Relaxed structures from a DFT study of the reaction Cl* + H* → HCl(g) (recombinative desorption) at two bonded surface atoms (Si-Cl and C-H) on otherwise H-covered 4H-SiC(11-20)

They can include metastable forms and reference structures, such as a clean host or a free molecule. Learned potentials proposed many of the starting structures, and made any amorphous part.

A slab (C40ClH31Si40), relaxed in r2SCAN+rVV10 with the first 32 atoms held:
112
Lattice="10.6518 0 0 0 10.0684 0 0 0 22.5" pbc="T T F"
H 0.185 2.021 6
H 5.511 2.021 6
H 3.736 4.538 6
H 9.062 4.538 6
H 1.59 7.055 6
H 6.916 7.055 6
H 3.365 9.572 6
H 8.691 9.572 6
H 3.172 2.25 6.335
H 8.498 2.25 6.335
H 1.397 4.767 6.335
H 6.723 4.767 6.335
H 3.929 7.284 6.335
H 9.255 7.284 6.335
H 0.379 9.801 6.335
H 5.704 9.801 6.335
Si 2.663 0 7.217
Si 7.989 0 7.217
C 2.663 1.89 7.217
C 7.989 1.89 7.217
Si 0.888 2.517 7.217
Si 6.213 2.517 7.217
C 0.888 4.407 7.217
C 6.213 4.407 7.217
Si 4.438 5.034 7.217
Si 9.764 5.034 7.217
C 4.438 6.924 7.217
C 9.764 6.924 7.217
Si 0.888 7.551 7.217
Si 6.213 7.551 7.217
C 0.888 9.441 7.217
C 6.213 9.441 7.217
Si 5.316 0.004 8.738
Si 10.643 0.004 8.738
C -0.001 1.895 8.743
C 5.324 1.895 8.742
Si 3.554 2.521 8.74
Si 8.881 2.521 8.738
C 8.881 4.402 8.744
Si 1.784 5.038 8.74
Si 7.11 5.038 8.737
C 1.777 6.929 8.742
C 7.102 6.929 8.742
Si 3.546 7.555 8.737
Si 8.873 7.555 8.738
C 3.546 9.436 8.744
C 8.872 9.436 8.744
C 3.554 4.402 8.752
Si 2.658 0.004 10.278
Si 7.983 0.003 10.278
C 2.665 1.898 10.277
C 7.988 1.895 10.273
Si 0.891 2.519 10.279
Si 6.215 2.518 10.277
C 0.896 4.406 10.276
C 6.215 4.406 10.272
Si 4.443 5.038 10.288
Si 9.771 5.037 10.277
C 4.437 6.928 10.273
C 9.765 6.929 10.273
Si 0.886 7.554 10.277
Si 6.211 7.555 10.276
C 0.884 9.44 10.273
C 6.208 9.441 10.273
Si 5.318 0.004 11.81
Si 10.643 0.002 11.809
C 5.323 1.893 11.813
C 10.647 1.89 11.811
Si 3.553 2.517 11.82
Si 8.882 2.523 11.806
C 8.876 4.404 11.809
Si 1.776 5.038 11.82
Si 7.114 5.038 11.8
C 1.778 6.926 11.814
C 7.107 6.927 11.809
Si 3.544 7.561 11.803
Si 8.874 7.558 11.808
C 3.548 9.439 11.813
C 8.874 9.439 11.813
C 3.552 4.405 11.853
Si 2.651 0.008 13.337
Si 7.986 0.018 13.338
C 2.637 1.875 13.315
C 7.975 1.89 13.315
Si 0.888 2.522 13.336
Si 6.222 2.522 13.335
C 0.846 4.384 13.309
C 6.2 4.388 13.307
Si 9.76 5.047 13.336
Si 4.483 5.076 13.334
C 4.465 6.932 13.305
C 9.778 6.919 13.316
Si 0.879 7.556 13.338
Si 6.218 7.567 13.331
C 0.907 9.417 13.31
C 6.241 9.426 13.311
H 3.14 2.241 14.216
H 8.481 2.261 14.214
H 1.353 4.731 14.216
H 6.717 4.737 14.211
H 3.96 7.292 14.209
H 9.272 7.291 14.215
H 0.396 9.766 14.218
H 5.726 9.768 14.219
H 5.537 2.049 14.571
H 0.197 2.051 14.573
H 9.066 4.585 14.573
H 1.57 7.087 14.574
H 6.9 7.09 14.57
H 3.34 9.609 14.575
H 8.672 9.621 14.578
Cl 3.709 4.572 15.219
